Relaxed structures from a DFT study of interstitial H inside the layer in free-standing monolayer InSe

They can include metastable forms and reference structures, such as a clean host or a free molecule. Learned potentials proposed many of the starting structures, and made any amorphous part.

A slab (HIn72Se72, net moment 1 μB), relaxed in HSE06:
145
Lattice="24.2335 0 0 -12.1167 20.9868 0 0 0 21" pbc="T T F"
Se 0.001 2.489 7.686
Se -9.959 19.742 7.685
Se 9.961 19.74 7.683
Se 8.081 2.334 7.842
Se 12.117 2.332 7.847
Se 16.155 2.334 7.841
Se 6.062 5.83 7.842
Se 10.099 5.831 7.844
Se 14.135 5.83 7.843
Se 18.173 5.83 7.842
Se -4.04 9.333 7.84
Se 0 9.333 7.842
Se 4.041 9.334 7.84
Se 8.078 9.327 7.847
Se 12.117 9.326 7.843
Se 16.156 9.327 7.847
Se -6.053 12.821 7.84
Se -2.019 12.825 7.846
Se 2.019 12.825 7.845
Se 6.054 12.82 7.839
Se 10.099 12.822 7.842
Se 14.135 12.823 7.842
Se -4.033 16.32 7.842
Se 0 16.322 7.846
Se 4.034 16.32 7.84
Se -2.013 19.819 7.84
Se 2.013 19.819 7.84
Se 4.034 2.328 7.871
Se 20.202 2.328 7.869
Se -2.027 5.842 7.859
Se 2.028 5.843 7.858
Se -8.07 16.309 7.859
Se 8.071 16.309 7.855
Se 12.119 16.33 7.867
Se -6.042 19.821 7.86
Se 6.044 19.822 7.857
In 0 -0.002 8.586
In 8.095 0.004 9.101
In 12.117 -0.002 9.099
In 16.14 0.004 9.1
In -2.002 3.503 9.096
In 2.003 3.504 9.095
In 6.068 3.503 9.101
In 10.098 3.5 9.099
In 14.136 3.5 9.099
In 18.167 3.502 9.1
In 0 7.007 9.101
In 4.051 7.008 9.1
In 8.081 6.995 9.099
In 12.117 6.996 9.099
In 16.154 6.995 9.098
In 20.183 7.008 9.101
In -6.057 10.494 9.099
In -2.021 10.494 9.099
In 2.021 10.494 9.098
In 6.058 10.494 9.099
In 10.099 10.492 9.098
In 14.135 10.492 9.099
In -4.039 13.989 9.099
In 0 13.991 9.099
In 4.039 13.99 9.098
In 8.073 13.975 9.099
In 12.117 13.982 9.1
In 16.161 13.974 9.1
In -10.083 17.501 9.095
In -6.047 17.482 9.101
In -2.018 17.489 9.099
In 2.019 17.49 9.098
In 6.049 17.482 9.098
In 10.084 17.498 9.092
In -8.081 20.968 9.095
In 8.082 20.968 9.094
H 0.001 -0.001 10.499
In 8.096 0.004 11.897
In 12.117 -0.001 11.898
In 16.139 0.004 11.897
In -2.003 3.505 11.905
In 2.003 3.504 11.904
In 6.066 3.502 11.898
In 10.098 3.5 11.898
In 14.136 3.5 11.898
In 18.167 3.502 11.898
In 0 7.008 11.898
In 4.052 7.008 11.897
In 8.08 6.995 11.899
In 12.117 6.995 11.898
In 16.153 6.995 11.898
In 20.183 7.008 11.898
In -6.057 10.494 11.898
In -2.02 10.495 11.899
In 2.021 10.494 11.898
In 6.058 10.494 11.898
In 10.099 10.492 11.898
In 14.134 10.491 11.898
In -4.038 13.99 11.899
In 0.001 13.991 11.897
In 4.039 13.989 11.898
In 8.073 13.974 11.896
In 12.117 13.982 11.897
In 16.161 13.974 11.897
In -10.083 17.5 11.904
In -6.048 17.483 11.898
In -2.017 17.49 11.899
In 2.019 17.49 11.898
In 6.049 17.482 11.895
In 10.084 17.501 11.902
In -8.082 20.969 11.905
In 8.082 20.97 11.904
In 0.002 0.001 12.417
Se 4.033 2.328 13.13
Se 12.117 2.332 13.15
Se 20.2 2.329 13.131
Se -2.028 5.844 13.14
Se 2.028 5.843 13.139
Se 8.078 9.327 13.15
Se 16.156 9.327 13.15
Se -8.07 16.308 13.139
Se 8.071 16.309 13.138
Se 12.116 16.329 13.129
Se -6.042 19.822 13.139
Se 6.043 19.821 13.137
Se 8.08 2.335 13.155
Se 16.154 2.334 13.155
Se 6.062 5.83 13.156
Se 10.099 5.83 13.153
Se 14.135 5.83 13.153
Se 18.172 5.83 13.155
Se -4.04 9.334 13.157
Se 0 9.334 13.156
Se 4.041 9.334 13.157
Se 12.117 9.326 13.153
Se -6.053 12.82 13.157
Se -2.018 12.826 13.151
Se 2.019 12.826 13.151
Se 6.054 12.821 13.156
Se 10.099 12.822 13.155
Se 14.135 12.822 13.155
Se -4.033 16.32 13.156
Se 0.001 16.323 13.151
Se 4.034 16.32 13.154
Se -2.012 19.819 13.157
Se 2.014 19.819 13.156
Se -0.001 2.496 13.315
Se -9.956 19.738 13.317
Se 9.957 19.74 13.313

A slab (HIn72Se72, charge -1), relaxed in r2SCAN+rVV10:
145
Lattice="24.0428 0 0 -12.0214 20.8217 0 0 0 21" pbc="T T F"
Se 19.974 2.349 7.757
Se 0.073 2.356 7.754
Se 10.017 19.591 7.756
Se 4.03 2.313 7.866
Se 8.022 2.316 7.867
Se 12.019 2.315 7.867
Se 16.012 2.313 7.862
Se -2.002 5.725 7.853
Se 2.015 5.803 7.866
Se 6.015 5.786 7.875
Se 10.02 5.785 7.877
Se 14.025 5.785 7.874
Se 18.027 5.801 7.865
Se -4.004 9.244 7.872
Se 0 9.243 7.873
Se 4.013 9.259 7.868
Se 8.017 9.255 7.877
Se 12.023 9.254 7.877
Se 16.027 9.258 7.867
Se -6.01 12.725 7.868
Se -2.002 12.724 7.866
Se 2.005 12.723 7.868
Se 6.011 12.72 7.867
Se 10.02 12.723 7.874
Se 14.028 12.72 7.867
Se -8.022 16.203 7.872
Se -4.006 16.196 7.866
Se 0.002 16.195 7.866
Se 4.016 16.2 7.87
Se 8.006 16.179 7.862
Se 12.034 16.18 7.865
Se -10.071 19.697 7.854
Se -6.021 19.67 7.872
Se -2.003 19.666 7.868
Se 2.013 19.669 7.87
Se 6.055 19.69 7.85
In 8.006 -0.001 9.138
In 12.03 -0.002 9.138
In 20.21 0.099 9.137
In 22.044 3.249 9.147
In 2.008 3.472 9.117
In 6.015 3.466 9.146
In 10.02 3.467 9.148
In 14.027 3.465 9.144
In 18.036 3.469 9.116
In -3.96 6.898 9.122
In -0.043 6.897 9.122
In 4.006 6.945 9.146
In 12.026 6.94 9.15
In 16.035 6.944 9.145
In -6.003 10.405 9.138
In -2.002 10.404 9.138
In 1.999 10.404 9.139
In 6.009 10.414 9.148
In 10.02 10.415 9.15
In 14.031 10.413 9.148
In -8.015 13.891 9.138
In -4.005 13.882 9.139
In 0.001 13.881 9.139
In 4.011 13.889 9.138
In 8.011 13.884 9.144
In 12.028 13.884 9.145
In -10.031 17.415 9.121
In -6.016 17.356 9.137
In -2.002 17.352 9.139
In 2.011 17.355 9.136
In 6.026 17.406 9.121
In 10.019 17.353 9.116
In -8.075 20.805 9.121
In 4.062 20.806 9.121
In 23.847 0.117 9.15
In 8.014 6.94 9.15
H 22.05 1.16 9.817
In 8.015 0.001 11.922
In 12.026 0 11.922
In -1.998 3.519 11.903
In 1.991 3.462 11.904
In 6.009 3.467 11.929
In 10.02 3.468 11.932
In 14.034 3.466 11.927
In 18.051 3.462 11.902
In -3.986 6.933 11.911
In -0.015 6.933 11.912
In 4.004 6.939 11.929
In 8.014 6.939 11.934
In 12.027 6.939 11.933
In 16.038 6.938 11.927
In -6.007 10.41 11.922
In -2.001 10.409 11.922
In 2.005 10.41 11.923
In 6.01 10.413 11.932
In 10.02 10.415 11.933
In 14.03 10.413 11.932
In -8.012 13.883 11.922
In -4.005 13.882 11.924
In 0.002 13.882 11.924
In 4.01 13.884 11.922
In 8.016 13.889 11.927
In 12.025 13.889 11.927
In -10.013 17.373 11.911
In -6.01 17.353 11.922
In -2.001 17.352 11.924
In 2.009 17.354 11.921
In 6.013 17.371 11.91
In 10.021 17.371 11.902
In -11.973 20.798 11.905
In -8.027 20.811 11.911
In 4.026 20.813 11.91
In 7.988 20.805 11.896
Se -0.003 2.31 13.175
Se 4.004 2.31 13.187
Se 8.017 2.312 13.205
Se 12.025 2.312 13.204
Se 16.039 2.311 13.186
Se 20.047 2.311 13.171
Se -2 5.817 13.244
Se 2 5.781 13.187
Se 6.011 5.783 13.206
Se 10.021 5.784 13.207
Se 14.031 5.782 13.205
Se 18.042 5.779 13.185
Se -4.007 9.254 13.193
Se 0.005 9.254 13.193
Se 4.008 9.256 13.206
Se 8.016 9.255 13.207
Se 12.024 9.255 13.207
Se 16.033 9.255 13.204
Se -6.008 12.725 13.198
Se -2.001 12.725 13.199
Se 2.006 12.726 13.198
Se 6.012 12.727 13.204
Se 10.02 12.729 13.205
Se 14.029 12.726 13.205
Se -8.013 16.193 13.192
Se -4.004 16.195 13.199
Se 0.003 16.196 13.198
Se 4.012 16.195 13.192
Se 8.018 16.204 13.186
Se 12.024 16.204 13.185
Se -9.984 19.648 13.246
Se -6.007 19.668 13.192
Se -2 19.666 13.198
Se 2.007 19.668 13.192
Se 5.992 19.653 13.232
Se 10.022 19.674 13.172

A slab (HIn72Se72, charge -1), relaxed in r2SCAN+rVV10:
145
Lattice="24.0428 0 0 -12.0214 20.8217 0 0 0 21" pbc="T T F"
Se 0.008 2.309 7.829
Se 4 2.309 7.833
Se 8.007 2.311 7.815
Se 12.022 2.313 7.794
Se 16.032 2.313 7.794
Se 20.046 2.31 7.815
Se -1.994 5.78 7.815
Se 2.006 5.809 7.769
Se 6.006 5.779 7.815
Se 10.017 5.783 7.795
Se 14.027 5.784 7.791
Se 18.038 5.783 7.794
Se -4.002 9.255 7.795
Se 0.001 9.252 7.808
Se 4.011 9.252 7.808
Se 8.014 9.255 7.795
Se 12.023 9.256 7.792
Se 16.032 9.256 7.792
Se -6.007 12.727 7.794
Se -2.001 12.725 7.801
Se 2.006 12.725 7.801
Se 6.013 12.725 7.801
Se 10.019 12.727 7.794
Se 14.027 12.73 7.794
Se -8.013 16.204 7.815
Se -4.008 16.195 7.808
Se 0.002 16.196 7.8
Se 4.009 16.196 7.799
Se 8.018 16.194 7.807
Se 12.024 16.205 7.815
Se 9.986 19.646 7.75
Se -10.018 19.674 7.828
Se -5.985 19.652 7.765
Se -2.003 19.668 7.807
Se 2.005 19.666 7.801
Se 6.012 19.668 7.807
In 12.022 0 9.077
In 16.032 0.001 9.077
In -1.986 3.461 9.098
In 2.002 3.506 9.107
In 5.997 3.462 9.1
In 10.014 3.467 9.072
In 14.027 3.468 9.066
In 18.04 3.466 9.071
In -3.998 6.939 9.072
In 0.019 6.932 9.091
In 3.993 6.932 9.091
In 8.01 6.939 9.072
In 12.021 6.94 9.065
In 16.034 6.94 9.065
In -6.005 10.414 9.067
In -2 10.41 9.077
In 2.006 10.409 9.079
In 6.011 10.41 9.077
In 10.017 10.414 9.066
In 14.028 10.416 9.065
In -8.011 13.889 9.072
In -4.006 13.884 9.077
In 0.003 13.882 9.075
In 4.009 13.882 9.075
In 8.017 13.884 9.077
In 12.022 13.89 9.072
In -10.016 17.371 9.098
In -6.008 17.372 9.091
In -2.004 17.354 9.078
In 2.006 17.352 9.074
In 6.015 17.354 9.077
In 10.017 17.373 9.09
In -7.981 20.8 9.105
In -4.021 20.812 9.091
In 8.033 20.81 9.089
In 11.974 20.794 9.097
H 1.993 1.147 11.186
In 12.022 6.941 11.849
In 16.034 6.94 11.849
In 14.028 10.415 11.849
In 12.017 -0.001 11.86
In 16.043 -0.001 11.86
In 0.211 0.121 11.85
In 3.829 0.102 11.863
In 2.003 3.272 11.866
In -2.001 3.474 11.885
In 6.011 3.471 11.886
In 10.021 3.467 11.855
In 14.028 3.468 11.85
In 18.034 3.466 11.854
In -4.001 6.946 11.855
In 0.044 6.903 11.881
In 3.97 6.904 11.88
In 8.012 6.945 11.855
In -6.005 10.414 11.851
In -1.995 10.406 11.861
In 2.007 10.405 11.863
In 6.009 10.408 11.86
In 10.017 10.414 11.851
In -8.006 13.883 11.854
In -4.007 13.891 11.861
In 0.003 13.883 11.86
In 4.011 13.883 11.859
In 8.021 13.894 11.86
In 12.019 13.885 11.854
In -10.013 17.352 11.885
In -6.022 17.41 11.88
In -2.007 17.357 11.863
In 2.007 17.353 11.859
In 6.022 17.358 11.862
In 10.037 17.419 11.88
In -4.06 20.807 11.88
In 8.082 20.804 11.88
Se 8.035 2.314 13.137
Se 12.029 2.317 13.131
Se 16.026 2.317 13.131
Se 20.019 2.313 13.134
Se -2.01 5.805 13.137
Se 6.022 5.802 13.138
Se 10.023 5.787 13.125
Se 14.028 5.786 13.122
Se 18.032 5.787 13.125
Se 0.004 9.247 13.13
Se 4.01 9.248 13.13
Se -4.009 9.26 13.132
Se 8.021 9.259 13.131
Se 12.025 9.255 13.122
Se 16.031 9.255 13.122
Se -6.006 12.72 13.132
Se -2.001 12.726 13.131
Se 2.007 12.726 13.133
Se 6.016 12.727 13.13
Se 10.019 12.72 13.131
Se 14.028 12.723 13.125
Se -7.999 16.178 13.137
Se -4.012 16.202 13.129
Se 0.003 16.197 13.133
Se 4.011 16.197 13.132
Se 8.027 16.205 13.127
Se 12.013 16.18 13.134
Se -2.008 19.67 13.129
Se 2.008 19.668 13.13
Se 6.026 19.671 13.127
Se 10.08 19.701 13.146
Se -0.065 2.358 13.249
Se 4.07 2.351 13.243
Se 2.008 5.736 13.152
Se -10.012 19.585 13.25
Se -6.053 19.694 13.151

A slab (HIn72Se72, charge -2, net moment 1 μB), relaxed in r2SCAN+rVV10:
145
Lattice="24.0428 0 0 -12.0214 20.8217 0 0 0 21" pbc="T T F"
Se 0.065 2.35 7.753
Se 19.979 2.352 7.753
Se -1.999 5.739 7.841
Se 10.023 19.584 7.75
Se 4.029 2.312 7.863
Se 8.023 2.315 7.866
Se 12.021 2.315 7.866
Se 16.016 2.311 7.864
Se 2.017 5.8 7.86
Se 6.017 5.785 7.871
Se 10.022 5.784 7.874
Se 14.027 5.784 7.871
Se 18.028 5.8 7.86
Se -4.002 9.246 7.866
Se 0.004 9.247 7.866
Se 4.015 9.257 7.865
Se 8.019 9.254 7.875
Se 12.025 9.254 7.875
Se 16.029 9.258 7.865
Se -6.009 12.726 7.866
Se -2 12.725 7.863
Se 2.01 12.726 7.866
Se 6.014 12.72 7.867
Se 10.022 12.723 7.873
Se 14.03 12.719 7.867
Se -8.021 16.204 7.871
Se -4.005 16.197 7.865
Se 0.005 16.197 7.864
Se 4.023 16.205 7.871
Se 8.008 16.179 7.866
Se 12.036 16.178 7.866
Se -10.067 19.697 7.852
Se -6.018 19.67 7.871
Se -1.999 19.667 7.867
Se 2.021 19.67 7.871
Se 6.073 19.699 7.851
In 8.01 -0.002 9.137
In 12.036 -0.002 9.137
In 20.243 0.114 9.15
In 23.852 0.109 9.146
In 22.044 3.281 9.129
In 2.005 3.469 9.114
In 6.015 3.466 9.144
In 10.022 3.467 9.147
In 14.029 3.465 9.144
In 18.039 3.47 9.113
In -3.962 6.903 9.116
In -0.036 6.904 9.116
In 4.008 6.943 9.143
In 8.016 6.939 9.148
In 12.028 6.939 9.148
In 16.037 6.944 9.143
In -6.001 10.406 9.136
In -1.999 10.405 9.133
In 2.003 10.406 9.136
In 6.012 10.413 9.148
In 10.022 10.414 9.149
In 14.032 10.412 9.148
In -8.014 13.891 9.138
In -4.004 13.882 9.138
In 0.005 13.882 9.138
In 4.016 13.892 9.138
In 8.014 13.882 9.147
In 12.03 13.882 9.147
In -10.03 17.414 9.121
In -6.014 17.356 9.137
In -1.999 17.353 9.138
In 2.015 17.356 9.137
In 6.031 17.417 9.12
In 10.022 17.351 9.118
In -8.07 20.805 9.12
In 4.075 20.803 9.12
H 22.04 1.145 9.819
In 8.017 0 11.924
In 12.027 0 11.924
In -2 3.502 11.89
In 1.991 3.46 11.903
In 6.009 3.466 11.93
In 10.022 3.467 11.935
In 14.035 3.465 11.93
In 18.052 3.46 11.903
In -3.986 6.93 11.908
In -0.012 6.93 11.908
In 4.004 6.937 11.929
In 8.016 6.938 11.936
In 12.029 6.938 11.936
In 16.04 6.937 11.929
In -6.006 10.408 11.923
In -2 10.407 11.922
In 2.007 10.408 11.923
In 6.012 10.412 11.935
In 10.022 10.414 11.937
In 14.032 10.412 11.936
In -8.012 13.882 11.925
In -4.003 13.881 11.926
In 0.004 13.881 11.926
In 4.012 13.882 11.925
In 8.017 13.887 11.932
In 12.027 13.887 11.932
In -10.013 17.37 11.913
In -6.009 17.353 11.925
In -2 17.351 11.927
In 2.01 17.352 11.925
In 6.013 17.371 11.914
In 10.021 17.368 11.908
In -11.98 20.795 11.903
In -8.027 20.81 11.913
In 4.028 20.809 11.913
In 7.975 20.793 11.905
Se -0.005 2.307 13.17
Se 4.002 2.309 13.187
Se 8.017 2.312 13.208
Se 12.028 2.312 13.208
Se 16.042 2.309 13.188
Se 20.049 2.308 13.171
Se -1.999 5.804 13.23
Se 1.999 5.778 13.186
Se 6.011 5.782 13.207
Se 10.022 5.782 13.21
Se 14.034 5.781 13.207
Se 18.045 5.777 13.186
Se -4.004 9.249 13.192
Se 0.006 9.25 13.192
Se 4.008 9.252 13.207
Se 8.017 9.254 13.211
Se 12.027 9.254 13.211
Se 16.036 9.252 13.207
Se -6.007 12.723 13.201
Se -2 12.722 13.201
Se 2.008 12.723 13.2
Se 6.013 12.725 13.209
Se 10.022 12.728 13.21
Se 14.03 12.725 13.21
Se -8.013 16.193 13.195
Se -4.004 16.194 13.203
Se 0.004 16.194 13.203
Se 4.014 16.193 13.196
Se 8.018 16.203 13.19
Se 12.026 16.203 13.19
Se -9.988 19.65 13.245
Se 5.986 19.648 13.25
Se -6.008 19.668 13.195
Se -2 19.666 13.201
Se 2.008 19.668 13.196
Se 10.021 19.672 13.178

A slab (HIn72Se72, charge -2, net moment 1 μB), relaxed in r2SCAN+rVV10:
145
Lattice="24.0428 0 0 -12.0214 20.8217 0 0 0 21" pbc="T T F"
Se -2 5.816 7.749
Se -0.003 2.308 7.827
Se 4.004 2.306 7.815
Se 8.017 2.309 7.795
Se 12.027 2.309 7.796
Se 16.041 2.306 7.816
Se 20.047 2.308 7.828
Se 2 5.776 7.813
Se 6.012 5.779 7.794
Se 10.022 5.78 7.793
Se 14.032 5.778 7.795
Se 18.044 5.776 7.814
Se -4.006 9.25 7.806
Se 0.007 9.25 7.806
Se 4.01 9.252 7.794
Se 8.018 9.252 7.793
Se 12.026 9.252 7.793
Se 16.034 9.252 7.794
Se -6.008 12.722 7.802
Se -1.999 12.722 7.799
Se 2.009 12.722 7.802
Se 6.015 12.725 7.797
Se 10.021 12.727 7.798
Se 14.029 12.725 7.797
Se -8.014 16.192 7.811
Se -4.004 16.193 7.802
Se 0.005 16.193 7.802
Se 4.016 16.193 7.813
Se 8.019 16.202 7.818
Se 12.024 16.202 7.818
Se -9.992 19.649 7.767
Se 5.993 19.65 7.769
Se -6.008 19.665 7.811
Se -1.999 19.663 7.804
Se 2.01 19.666 7.812
Se 10.022 19.672 7.834
In 12.027 -0.002 9.081
In -1.999 3.522 9.095
In 1.993 3.46 9.098
In 6.01 3.463 9.073
In 10.022 3.464 9.068
In 14.034 3.463 9.074
In 18.052 3.459 9.099
In -3.984 6.929 9.088
In -0.015 6.929 9.088
In 4.005 6.936 9.071
In 8.015 6.936 9.067
In 12.029 6.936 9.067
In 16.039 6.936 9.071
In -6.007 10.407 9.078
In -2 10.406 9.076
In 2.008 10.407 9.078
In 6.012 10.41 9.069
In 10.022 10.411 9.068
In 14.032 10.41 9.068
In -8.011 13.88 9.08
In -4.003 13.878 9.076
In 0.004 13.878 9.077
In 4.012 13.88 9.081
In 8.017 13.886 9.076
In 12.027 13.886 9.076
In -1.999 17.348 9.078
In -10.013 17.369 9.095
In -6.009 17.35 9.081
In 2.01 17.35 9.082
In 6.015 17.369 9.096
In 10.022 17.366 9.102
In -11.982 20.804 9.103
In -8.027 20.809 9.093
In -4.004 20.819 9.08
In 4.028 20.81 9.096
In 7.985 20.804 9.105
H 22.043 1.172 11.188
In 22.043 3.228 11.849
In 20.211 0.101 11.866
In 23.874 0.101 11.863
In 2.008 3.467 11.887
In 6.016 3.462 11.859
In 10.022 3.464 11.856
In 14.027 3.462 11.86
In 18.035 3.467 11.888
In -3.953 6.889 11.881
In -0.045 6.889 11.88
In 4.008 6.941 11.857
In 8.016 6.936 11.855
In 12.028 6.936 11.855
In 16.036 6.941 11.857
In -6 10.398 11.865
In -2 10.398 11.864
In 2 10.398 11.865
In 6.012 10.409 11.857
In 10.022 10.411 11.856
In 14.032 10.409 11.856
In -8.012 13.885 11.867
In -4.003 13.876 11.865
In 0.004 13.876 11.865
In 4.013 13.885 11.868
In 8.014 13.881 11.862
In 12.03 13.881 11.862
In -2 17.348 11.867
In -10.027 17.406 11.887
In -6.013 17.351 11.869
In 2.014 17.351 11.87
In 6.028 17.405 11.889
In 10.022 17.351 11.892
In -8.068 20.802 11.886
In -4.011 20.817 11.867
In 0.012 20.817 11.868
In 4.068 20.802 11.888
Se 4.03 2.31 13.141
Se 8.023 2.312 13.138
Se 12.02 2.313 13.139
Se 16.013 2.31 13.142
Se -1.999 5.71 13.149
Se 2.015 5.798 13.137
Se 6.016 5.782 13.131
Se 10.022 5.781 13.129
Se 14.028 5.782 13.131
Se 18.029 5.798 13.137
Se -4 9.235 13.13
Se 0.001 9.235 13.129
Se 4.015 9.254 13.137
Se 8.019 9.25 13.129
Se 12.025 9.25 13.129
Se 16.029 9.254 13.137
Se -6.007 12.718 13.137
Se -2 12.717 13.138
Se 2.007 12.718 13.137
Se 6.014 12.716 13.139
Se 10.022 12.719 13.134
Se 14.03 12.716 13.139
Se -8.018 16.197 13.136
Se -4.004 16.19 13.14
Se 0.004 16.19 13.141
Se 4.019 16.196 13.137
Se 8.009 16.177 13.145
Se 12.035 16.178 13.144
Se -6.017 19.666 13.135
Se -2 19.662 13.139
Se 2.017 19.666 13.137
Se 0.073 2.347 13.249
Se 10.022 19.595 13.245
Se -10.061 19.689 13.158
Se 6.061 19.687 13.161
Se 19.97 2.347 13.251

A slab (HIn72Se72, net moment 1 μB), relaxed in HSE06:
145
Lattice="24.2335 0 0 -12.1167 20.9868 0 0 0 21" pbc="T T F"
Se 12.111 2.333 7.845
Se 16.151 2.332 7.833
Se 20.197 2.331 7.822
Se 0.025 2.39 7.792
Se 2.026 5.845 7.846
Se 14.133 5.832 7.843
Se 18.173 5.834 7.833
Se -2.025 5.854 7.819
Se -4.047 9.342 7.84
Se -0.002 9.339 7.842
Se 4.039 9.334 7.847
Se 16.152 9.332 7.845
Se -2.03 12.835 7.847
Se 2.013 12.829 7.846
Se 6.053 12.823 7.847
Se -0.014 16.327 7.848
Se 4.028 16.32 7.842
Se 8.069 16.31 7.847
Se 2.003 19.821 7.84
Se 6.034 19.813 7.82
Se 10.06 19.772 7.793
Se 4.047 2.33 7.862
Se 8.074 2.333 7.859
Se 6.06 5.831 7.855
Se 10.095 5.83 7.851
Se 8.077 9.328 7.853
Se 12.115 9.329 7.851
Se -6.071 12.841 7.855
Se 10.097 12.824 7.855
Se 14.134 12.829 7.859
Se -8.103 16.349 7.877
Se -4.059 16.335 7.863
Se 12.123 16.318 7.861
Se -6.093 19.829 7.877
Se -2.039 19.825 7.855
Se -10.182 19.87 7.989
In 8.06 0.002 9.114
In 12.106 0.001 9.099
In 24.033 0.117 9.089
In -2.013 3.503 9.061
In 2.034 3.515 9.098
In 6.061 3.504 9.116
In 10.098 3.499 9.106
In 14.136 3.498 9.093
In 18.176 3.497 9.078
In -4.041 7.004 9.085
In -0.008 7.003 9.089
In 4.043 7.006 9.105
In 8.079 6.998 9.107
In 12.117 6.996 9.102
In 16.156 6.996 9.093
In -6.065 10.502 9.099
In -2.025 10.5 9.095
In 2.016 10.498 9.1
In 6.057 10.495 9.105
In 10.097 10.492 9.107
In 14.136 10.493 9.106
In -8.088 14.006 9.114
In -4.047 13.998 9.108
In -0.007 13.995 9.1
In 4.033 13.992 9.1
In 8.071 13.983 9.105
In 12.113 13.987 9.115
In -6.074 17.498 9.128
In -2.03 17.493 9.108
In 2.011 17.491 9.096
In 6.048 17.492 9.089
In 10.09 17.469 9.098
In 4.03 20.984 9.086
In 8.077 20.979 9.063
In 4.021 0.02 9.152
In 14.11 17.495 9.152
H 22.745 0.864 10.366
In 4.062 0.008 11.944
In 8.082 0 11.914
In 12.12 0.001 11.898
In 20.208 0.003 11.854
In 2.043 3.508 11.896
In 6.065 3.504 11.915
In 10.102 3.499 11.905
In 14.141 3.497 11.892
In 18.179 3.496 11.877
In 22.218 3.483 11.854
In -4.034 6.992 11.885
In -0.007 6.995 11.888
In 4.042 7.004 11.903
In 8.081 6.998 11.906
In 12.12 6.994 11.901
In 16.159 6.992 11.892
In -6.058 10.49 11.898
In -2.021 10.493 11.895
In 2.017 10.495 11.899
In 6.057 10.495 11.904
In 10.097 10.491 11.906
In 14.138 10.489 11.905
In -8.076 13.988 11.914
In -4.04 13.991 11.907
In -0.002 13.993 11.9
In 4.036 13.993 11.899
In 8.073 13.985 11.903
In 12.115 13.983 11.915
In -6.059 17.489 11.928
In -2.019 17.49 11.907
In 2.018 17.491 11.895
In 6.055 17.495 11.889
In 10.1 17.464 11.896
In 14.141 17.465 11.944
In 4.044 20.985 11.885
In 0.002 -0.001 12.023
Se 16.164 2.331 13.138
Se 20.206 2.326 13.117
Se -2.02 5.82 13.134
Se 2.018 5.838 13.148
Se 14.141 5.827 13.148
Se 18.181 5.823 13.138
Se -4.038 9.321 13.146
Se -0.003 9.325 13.147
Se 4.039 16.326 13.147
Se 8.07 16.321 13.147
Se 2.025 19.823 13.146
Se 6.066 19.826 13.135
Se 4.044 2.348 13.181
Se 8.085 2.335 13.164
Se 12.124 2.333 13.152
Se 0.008 2.366 13.153
Se 6.06 5.838 13.163
Se 10.101 5.831 13.158
Se 4.036 9.333 13.158
Se 8.076 9.329 13.16
Se 12.118 9.324 13.158
Se 16.159 9.321 13.152
Se -6.056 12.818 13.16
Se -2.019 12.823 13.154
Se 2.017 12.827 13.152
Se 6.053 12.826 13.158
Se 10.091 12.821 13.162
Se 14.137 12.818 13.164
Se -8.067 16.308 13.189
Se -4.033 16.32 13.166
Se 0.002 16.324 13.154
Se 12.105 16.311 13.181
Se -10.05 19.793 13.208
Se -6.04 19.819 13.189
Se -2.012 19.822 13.16
Se 10.072 19.798 13.153
